Relaxed structures from a DFT study of interstitial Cr at the 90° Shockley partial in Si (Fd-3m)

They can include metastable forms and reference structures, such as a clean host or a free molecule. Learned potentials proposed many of the starting structures, and made any amorphous part.

The defect in the dipole's cell (CrSi576, charge +1, net moment 5 μB), relaxed in r2SCAN:
577
Lattice="18.8433 -18.9121 -0.0004 21.0148 18.9121 -0.0003 0 0 15.3992" pbc="T T T"
Si 16.479 -12.979 0.035
Si 23.091 -12.997 0.047
Si 18.691 -12.198 0.035
Si 25.263 -12.163 0.043
Si 11.94 -9.837 0.024
Si 18.648 -9.839 -0.001
Si 7.476 -6.652 0.046
Si 9.706 -5.784 0.045
Si 30.779 3.404 0.034
Si 30.742 5.816 0.026
Si 32.973 6.679 0.035
Si 26.268 9.045 0.006
Si 21.79 9.846 0
Si 28.501 9.863 0.025
Si 15.168 12.176 0.019
Si 21.756 12.207 0.031
Si 17.347 12.995 0.024
Si 23.971 12.993 0.042
Si 21.017 -16.156 0.092
Si 16.591 -15.337 0.067
Si 9.694 -3.369 0.068
Si 31.809 -2.911 0.068
Si 5.068 -2.752 0.102
Si 38.013 -0.392 0.128
Si 35.79 0.423 0.143
Si 35.402 2.773 0.063
Si 8.655 2.896 0.131
Si 4.349 3.563 0.099
Si 17.253 15.345 0.064
Si 23.872 15.354 0.081
Si 19.43 16.156 0.074
Si 2.486 0.398 0.176
Si 4.742 -0.396 0.254
Si 31.466 -0.617 0.404
Si 9.092 0.617 0.535
Si 29.267 -0.651 1.378
Si 11.359 0.631 1.433
Si 15.74 -0.392 1.702
Si 19.882 -3.551 1.847
Si 26.424 -3.576 1.843
Si 13.146 -3.468 1.829
Si 28.648 -2.883 1.782
Si 22.124 -2.774 1.85
Si 15.444 -2.737 1.83
Si 18.002 0.398 1.773
Si 18.292 2.746 1.829
Si 11.781 2.912 1.792
Si 20.532 3.547 1.848
Si 13.994 3.603 1.812
Si 14.056 5.942 1.848
Si 15.308 -9.824 1.925
Si 21.951 -9.849 1.925
Si 28.524 -9.799 1.872
Si 17.536 -9.05 1.919
Si 24.148 -9.043 1.917
Si 30.728 -6.761 1.866
Si 17.557 -6.689 1.883
Si 24.164 -6.698 1.885
Si 19.789 -5.91 1.88
Si 26.371 -5.92 1.863
Si 13.088 -5.847 1.881
Si 22.453 -0.433 1.86
Si 24.763 0.335 1.87
Si 25.029 2.716 1.886
Si 27.369 3.491 1.854
Si 20.638 5.907 1.877
Si 27.376 5.881 1.907
Si 16.262 6.71 1.871
Si 22.874 6.69 1.89
Si 29.635 6.652 1.948
Si 9.693 6.797 1.867
Si 16.282 9.055 1.904
Si 22.905 9.056 1.92
Si 29.621 9.052 1.949
Si 11.901 9.829 1.87
Si 25.136 9.84 1.929
Si 18.48 9.854 1.915
Si 18.442 12.208 1.95
Si 17.709 -16.142 2.007
Si 19.906 -15.352 2.01
Si 13.13 -12.983 1.962
Si 19.796 -12.996 1.968
Si 15.351 -12.19 1.955
Si 21.994 -12.203 1.966
Si 10.828 -9.012 1.952
Si 10.83 -6.611 1.957
Si 32.915 -5.971 1.951
Si 6.32 -5.888 1.978
Si 32.856 -3.638 2.008
Si 6.245 -3.516 2.015
Si 35.001 -2.766 1.993
Si 8.466 -2.649 2.029
Si 32.045 2.711 1.964
Si 5.446 2.764 2.035
Si 34.249 3.564 1.98
Si 7.575 3.657 2.044
Si 7.515 5.988 1.974
Si 25.11 12.213 1.962
Si 20.641 13 1.961
Si 20.538 15.357 1.999
Si 22.735 16.148 2.013
Si 1.419 -0.403 2.098
Si 34.791 -0.401 2.079
Si 39.027 0.408 2.082
Cr 27.245 0.894 2.116
Si 5.809 0.417 2.204
Si 32.595 0.392 2.157
Si 8.088 -0.313 2.393
Si 12.375 -0.302 3.427
Si 14.668 0.41 3.603
Si 29.339 0.37 3.592
Si 12.024 -2.643 3.747
Si 19.065 -0.404 3.703
Si 21.316 0.406 3.734
Si 15.002 2.754 3.728
Si 10.78 3.759 3.742
Si 25.229 -9.83 3.847
Si 20.845 -9.073 3.847
Si 27.427 -9.051 3.799
Si 14.191 -9.025 3.848
Si 14.204 -6.651 3.811
Si 20.857 -6.721 3.813
Si 27.421 -6.729 3.79
Si 29.631 -6.008 3.782
Si 16.455 -5.895 3.804
Si 23.066 -5.943 3.81
Si 29.611 -3.688 3.751
Si 23.127 -3.602 3.786
Si 16.544 -3.535 3.762
Si 25.336 -2.87 3.786
Si 18.803 -2.754 3.769
Si 28.643 2.698 3.769
Si 21.619 2.754 3.768
Si 17.226 3.543 3.756
Si 23.889 3.533 3.787
Si 17.329 5.9 3.791
Si 23.983 5.899 3.809
Si 10.786 6.063 3.78
Si 13.002 6.748 3.777
Si 19.545 6.698 3.805
Si 26.235 6.672 3.824
Si 13.001 9.07 3.792
Si 19.575 9.057 3.835
Si 26.265 9.056 3.85
Si 15.197 9.845 3.833
Si 21.791 9.845 3.847
Si 21.017 -16.156 3.945
Si 16.573 -15.348 3.926
Si 16.466 -12.989 3.89
Si 23.091 -12.998 3.897
Si 18.679 -12.21 3.888
Si 25.263 -12.163 3.892
Si 18.633 -9.853 3.851
Si 11.958 -9.81 3.877
Si 7.478 -6.653 3.897
Si 9.708 -5.785 3.896
Si 9.696 -3.37 3.918
Si 31.733 -2.802 3.897
Si 35.378 2.767 3.931
Si 30.88 3.508 3.88
Si 30.794 5.883 3.879
Si 33.01 6.72 3.887
Si 28.503 9.86 3.878
Si 15.164 12.18 3.871
Si 21.757 12.207 3.88
Si 17.34 13.005 3.878
Si 23.972 12.993 3.892
Si 17.244 15.358 3.92
Si 23.874 15.353 3.932
Si 19.422 16.161 3.931
Si 5.069 -2.752 3.953
Si 25.763 -0.58 3.975
Si 31.507 -0.439 4.034
Si 37.959 -0.393 4.019
Si 2.489 0.398 4.031
Si 8.655 2.895 3.981
Si 4.35 3.563 3.95
Si 4.745 -0.396 4.105
Si 35.705 0.409 4.06
Si 9.096 0.617 4.385
Si 27.933 -0.633 5.13
Si 11.364 0.63 5.282
Si 28.483 -2.886 5.611
Si 15.739 -0.394 5.555
Si 17.999 0.396 5.627
Si 11.784 2.911 5.641
Si 28.522 -9.799 5.722
Si 30.726 -6.773 5.701
Si 17.548 -6.697 5.736
Si 24.118 -6.75 5.742
Si 26.323 -6.024 5.729
Si 13.085 -5.85 5.733
Si 19.777 -5.915 5.735
Si 26.337 -3.716 5.71
Si 19.867 -3.557 5.705
Si 13.145 -3.47 5.681
Si 22.093 -2.762 5.708
Si 15.443 -2.739 5.682
Si 22.302 -0.406 5.68
Si 24.517 0.388 5.69
Si 18.29 2.744 5.678
Si 24.986 2.714 5.694
Si 27.317 3.436 5.654
Si 20.529 3.546 5.696
Si 13.997 3.601 5.661
Si 27.363 5.834 5.717
Si 14.058 5.941 5.697
Si 20.638 5.906 5.725
Si 16.263 6.708 5.72
Si 22.873 6.691 5.737
Si 9.692 6.797 5.717
Si 11.901 9.819 5.713
Si 13.111 -13 5.822
Si 19.788 -13.007 5.82
Si 15.335 -12.204 5.812
Si 21.984 -12.22 5.818
Si 21.932 -9.873 5.778
Si 15.299 -9.834 5.779
Si 17.528 -9.059 5.773
Si 24.125 -9.08 5.772
Si 10.822 -9.019 5.805
Si 10.828 -6.616 5.81
Si 6.321 -5.888 5.827
Si 32.894 -5.939 5.78
Si 32.822 -3.592 5.819
Si 34.972 -2.751 5.844
Si 7.515 5.988 5.824
Si 29.616 6.633 5.796
Si 29.617 9.038 5.804
Si 16.282 9.054 5.751
Si 22.905 9.056 5.767
Si 25.136 9.842 5.778
Si 18.48 9.854 5.763
Si 18.441 12.209 5.797
Si 25.111 12.213 5.811
Si 20.641 12.999 5.809
Si 20.536 15.355 5.849
Si 17.704 -16.148 5.86
Si 19.9 -15.359 5.862
Si 6.248 -3.516 5.865
Si 8.468 -2.65 5.879
Si 1.419 -0.405 5.948
Si 39.027 0.406 5.937
Si 31.989 2.703 5.857
Si 5.448 2.764 5.886
Si 34.212 3.542 5.851
Si 7.576 3.657 5.894
Si 22.734 16.146 5.863
Si 34.562 -0.41 5.972
Si 32.247 0.344 6.102
Si 5.813 0.417 6.055
Si 8.093 -0.312 6.244
Si 12.377 -0.302 7.278
Si 27.758 0.335 7.304
Si 29.593 -3.699 7.545
Si 14.669 0.41 7.457
Si 27.417 -6.759 7.649
Si 29.616 -6.018 7.596
Si 23.152 -3.563 7.636
Si 16.534 -3.543 7.618
Si 18.79 -2.758 7.627
Si 25.361 -2.778 7.613
Si 12.024 -2.644 7.598
Si 19.038 -0.404 7.577
Si 25.545 -0.416 7.607
Si 21.275 0.407 7.609
Si 28.366 2.64 7.604
Si 15.003 2.753 7.579
Si 21.611 2.752 7.62
Si 17.227 3.541 7.607
Si 23.882 3.537 7.621
Si 10.784 3.759 7.591
Si 17.33 5.898 7.64
Si 10.787 6.064 7.63
Si 13.004 6.747 7.626
Si 13.001 9.069 7.638
Si 16.464 -12.992 7.742
Si 23.088 -13.003 7.749
Si 18.678 -12.21 7.739
Si 25.261 -12.171 7.745
Si 18.635 -9.852 7.703
Si 11.93 -9.85 7.728
Si 25.225 -9.84 7.701
Si 14.169 -9.05 7.699
Si 20.847 -9.066 7.698
Si 27.425 -9.073 7.659
Si 7.478 -6.656 7.747
Si 14.192 -6.669 7.663
Si 20.862 -6.71 7.666
Si 16.444 -5.906 7.657
Si 23.072 -5.916 7.662
Si 9.707 -5.786 7.746
Si 30.718 3.372 7.744
Si 30.717 5.792 7.736
Si 23.982 5.9 7.656
Si 19.545 6.697 7.654
Si 26.241 6.657 7.651
Si 32.952 6.662 7.74
Si 26.265 9.043 7.692
Si 19.575 9.056 7.683
Si 21.791 9.844 7.696
Si 15.194 9.854 7.671
Si 28.499 9.857 7.727
Si 15.155 12.195 7.7
Si 21.757 12.205 7.729
Si 17.336 13.006 7.722
Si 23.973 12.992 7.741
Si 21.016 -16.16 7.794
Si 16.568 -15.351 7.777
Si 9.697 -3.371 7.769
Si 31.736 -2.863 7.766
Si 5.07 -2.753 7.802
Si 37.925 -0.399 7.846
Si 35.371 2.761 7.783
Si 8.658 2.895 7.831
Si 4.349 3.559 7.801
Si 17.233 15.358 7.763
Si 23.875 15.352 7.78
Si 19.413 16.158 7.775
Si 2.49 0.396 7.879
Si 35.652 0.398 7.88
Si 4.747 -0.397 7.954
Si 31.253 -0.587 8.112
Si 9.101 0.617 8.235
Si 28.987 -0.625 9.029
Si 11.369 0.631 9.134
Si 15.73 -0.393 9.416
Si 30.721 -6.764 9.534
Si 26.405 -3.604 9.529
Si 13.142 -3.473 9.533
Si 28.613 -2.898 9.475
Si 15.439 -2.74 9.537
Si 22.334 -0.399 9.534
Si 17.986 0.398 9.496
Si 24.562 0.408 9.539
Si 18.289 2.745 9.532
Si 11.786 2.912 9.492
Si 20.528 3.548 9.549
Si 27.261 3.485 9.538
Si 14 3.602 9.513
Si 14.059 5.941 9.547
Si 21.946 -9.855 9.627
Si 15.294 -9.841 9.628
Si 28.525 -9.809 9.578
Si 17.524 -9.06 9.622
Si 24.141 -9.052 9.62
Si 17.548 -6.698 9.587
Si 24.153 -6.71 9.585
Si 32.904 -5.97 9.635
Si 13.082 -5.853 9.584
Si 19.777 -5.912 9.586
Si 26.356 -5.941 9.562
Si 19.873 -3.554 9.556
Si 22.102 -2.751 9.558
Si 24.958 2.744 9.556
Si 20.638 5.907 9.577
Si 27.34 5.862 9.585
Si 29.599 6.629 9.65
Si 16.265 6.71 9.566
Si 22.873 6.692 9.586
Si 9.695 6.79 9.57
Si 16.281 9.057 9.592
Si 22.905 9.055 9.617
Si 11.899 9.826 9.555
Si 25.137 9.835 9.624
Si 18.481 9.852 9.611
Si 18.44 12.207 9.642
Si 17.706 -16.147 9.706
Si 19.903 -15.356 9.71
Si 13.098 -13.015 9.667
Si 19.793 -13.001 9.669
Si 15.325 -12.21 9.659
Si 21.99 -12.208 9.667
Si 10.816 -9.024 9.654
Si 10.826 -6.62 9.659
Si 6.321 -5.89 9.676
Si 32.836 -3.638 9.677
Si 6.248 -3.518 9.714
Si 34.974 -2.759 9.694
Si 8.468 -2.651 9.728
Si 31.963 2.664 9.692
Si 5.45 2.762 9.734
Si 34.187 3.526 9.692
Si 7.577 3.655 9.743
Si 7.516 5.985 9.675
Si 29.613 9.034 9.653
Si 25.112 12.208 9.658
Si 20.64 12.996 9.657
Si 20.534 15.353 9.694
Si 22.733 16.144 9.709
Si 1.409 -0.408 9.787
Si 34.599 -0.413 9.835
Si 39.01 0.403 9.765
Si 5.819 0.417 9.901
Si 32.308 0.317 9.975
Si 8.095 -0.313 10.091
Si 12.376 -0.302 11.134
Si 28.028 0.316 11.08
Si 14.669 0.411 11.318
Si 29.643 -3.743 11.416
Si 12.022 -2.644 11.449
Si 19.059 -0.402 11.432
Si 25.744 -0.409 11.362
Si 28.408 2.65 11.435
Si 15.005 2.755 11.433
Si 10.782 3.756 11.443
Si 25.229 -9.832 11.547
Si 20.855 -9.056 11.546
Si 27.424 -9.055 11.501
Si 14.172 -9.047 11.548
Si 14.194 -6.667 11.513
Si 20.878 -6.698 11.512
Si 27.421 -6.735 11.486
Si 29.637 -6.048 11.461
Si 16.447 -5.903 11.507
Si 23.092 -5.898 11.506
Si 16.54 -3.54 11.469
Si 23.189 -3.542 11.474
Si 18.798 -2.754 11.477
Si 25.41 -2.751 11.45
Si 21.306 0.408 11.464
Si 21.607 2.756 11.478
Si 17.23 3.544 11.462
Si 23.868 3.55 11.484
Si 17.33 5.902 11.492
Si 23.976 5.909 11.515
Si 10.787 6.06 11.483
Si 19.549 6.694 11.508
Si 26.23 6.674 11.516
Si 13.002 6.751 11.473
Si 13 9.074 11.484
Si 19.576 9.053 11.535
Si 15.2 9.839 11.523
Si 21.794 9.839 11.549
Si 21.021 -16.157 11.639
Si 16.568 -15.349 11.621
Si 16.465 -12.99 11.587
Si 23.092 -12.998 11.596
Si 18.68 -12.205 11.586
Si 25.264 -12.165 11.592
Si 11.934 -9.846 11.576
Si 18.64 -9.846 11.55
Si 7.476 -6.655 11.597
Si 9.706 -5.786 11.595
Si 9.695 -3.371 11.619
Si 31.777 -2.892 11.629
Si 5.069 -2.754 11.649
Si 35.371 2.759 11.623
Si 30.739 3.384 11.587
Si 4.352 3.562 11.647
Si 30.728 5.799 11.581
Si 32.958 6.668 11.587
Si 26.26 9.054 11.551
Si 28.498 9.858 11.576
Si 15.166 12.171 11.553
Si 21.758 12.201 11.578
Si 17.341 13 11.571
Si 23.973 12.986 11.589
Si 23.875 15.348 11.627
Si 17.242 15.353 11.609
Si 19.42 16.157 11.623
Si 37.951 -0.397 11.697
Si 2.496 0.398 11.713
Si 35.692 0.401 11.731
Si 8.656 2.895 11.681
Si 4.749 -0.398 11.795
Si 31.342 -0.61 11.986
Si 9.094 0.617 12.086
Si 29.082 -0.63 12.914
Si 11.359 0.631 12.985
Si 28.647 -2.899 13.324
Si 15.747 -0.393 13.271
Si 24.706 0.401 13.329
Si 11.783 2.911 13.342
Si 28.523 -9.798 13.423
Si 30.735 -6.779 13.4
Si 17.558 -6.691 13.434
Si 24.164 -6.7 13.432
Si 13.084 -5.85 13.432
Si 19.791 -5.904 13.432
Si 26.369 -5.929 13.41
Si 26.432 -3.589 13.375
Si 13.144 -3.47 13.382
Si 19.895 -3.545 13.4
Si 15.442 -2.738 13.385
Si 22.132 -2.743 13.397
Si 22.435 -0.396 13.36
Si 18.013 0.396 13.354
Si 18.295 2.746 13.39
Si 24.992 2.744 13.393
Si 20.538 3.543 13.413
Si 27.288 3.478 13.373
Si 13.995 3.607 13.362
Si 14.056 5.948 13.397
Si 20.64 5.903 13.435
Si 27.356 5.859 13.43
Si 16.263 6.711 13.419
Si 9.692 6.798 13.417
Si 16.281 9.056 13.449
Si 11.904 9.816 13.413
Si 17.717 -16.141 13.548
Si 13.108 -13.007 13.513
Si 19.799 -12.994 13.515
Si 15.334 -12.203 13.507
Si 21.995 -12.202 13.514
Si 15.301 -9.834 13.476
Si 21.952 -9.848 13.474
Si 17.532 -9.054 13.47
Si 10.82 -9.02 13.502
Si 24.148 -9.043 13.467
Si 10.827 -6.616 13.508
Si 32.921 -5.991 13.487
Si 6.319 -5.888 13.526
Si 32.874 -3.665 13.531
Si 35 -2.764 13.546
Si 31.987 2.671 13.533
Si 34.207 3.535 13.537
Si 7.515 5.988 13.524
Si 29.61 6.636 13.495
Si 22.877 6.685 13.452
Si 29.616 9.039 13.5
Si 22.905 9.051 13.476
Si 25.136 9.836 13.483
Si 18.481 9.852 13.461
Si 18.443 12.205 13.492
Si 25.109 12.21 13.514
Si 20.643 12.996 13.506
Si 20.539 15.351 13.542
Si 19.911 -15.349 13.555
Si 6.245 -3.516 13.564
Si 8.465 -2.65 13.578
Si 1.437 -0.405 13.628
Si 39.056 0.412 13.6
Si 5.447 2.764 13.584
Si 7.575 3.657 13.593
Si 22.737 16.144 13.557
Si 34.658 -0.412 13.685
Si 32.385 0.33 13.818
Si 5.807 0.416 13.752
Si 8.087 -0.313 13.942
Si 12.37 -0.302 14.978
Si 28.122 0.312 14.961
Si 25.808 -0.412 15.233
Si 14.66 0.413 15.157
Si 27.425 -6.727 15.338
Si 29.642 -6.042 15.317
Si 29.658 -3.734 15.275
Si 16.546 -3.536 15.313
Si 23.202 -3.537 15.321
Si 18.808 -2.753 15.319
Si 25.429 -2.751 15.304
Si 12.021 -2.643 15.297
Si 19.115 -0.405 15.282
Si 21.399 0.393 15.31
Si 21.64 2.746 15.337
Si 28.452 2.667 15.28
Si 15 2.757 15.279
Si 17.223 3.546 15.309
Si 23.915 3.512 15.344
Si 10.78 3.759 15.291
Si 17.327 5.903 15.342
Si 10.786 6.064 15.33
Si 13.001 6.752 15.328
Si 13 9.075 15.345
Si 25.23 -9.829 15.396
Si 20.862 -9.05 15.394
Si 14.179 -9.04 15.396
Si 27.425 -9.049 15.352
Si 14.199 -6.661 15.36
Si 20.886 -6.693 15.36
Si 16.452 -5.899 15.353
Si 23.101 -5.894 15.354
Si 23.994 5.885 15.375
Si 19.543 6.7 15.357
Si 26.246 6.656 15.369
Si 19.574 9.059 15.386
Si 15.2 9.842 15.381
